Relaxed surfaces of BaCu2O4 (Fmmm)

Miller indices refer to the conventional cell with roughly a = 5.3 Å, b = 6.9 Å, c = 11.5 Å. A slab's termination, or an adsorbate's site, needn't be the most stable one. Unless it was free, the lattice is the bulk crystal's, which may come from another functional.

A (011) slab (4 Ba, 8 Cu and 16 O atoms), relaxed in r2SCAN+rVV10:
28
Lattice="5.3319 0 0 0 6.7547 0 0 0 25.9914" pbc="T T F"
O 1.342 0.511 8.155
O 3.99 0.511 8.155
Cu 0 1.638 8.557
Cu 2.666 1.65 8.611
Ba 2.666 5.076 8.649
O 1.317 2.797 9.039
O 4.015 2.797 9.039
O 1.341 5.485 10.968
O 3.991 5.485 10.968
Ba 0 3.18 11.478
Cu 0 6.567 11.542
Cu 2.666 6.569 11.558
O 1.332 0.894 12.127
O 4 0.894 12.127
O 1.334 3.705 13.864
O 3.998 3.705 13.864
Cu 0 4.785 14.434
Cu 2.666 4.787 14.45
Ba 2.666 1.419 14.514
O 1.325 5.868 15.023
O 4.007 5.868 15.023
O 1.349 1.802 16.952
O 3.983 1.802 16.952
Ba 0 6.278 17.342
Cu 0 2.949 17.38
Cu 2.666 2.961 17.435
O 1.324 4.088 17.837
O 4.008 4.088 17.837
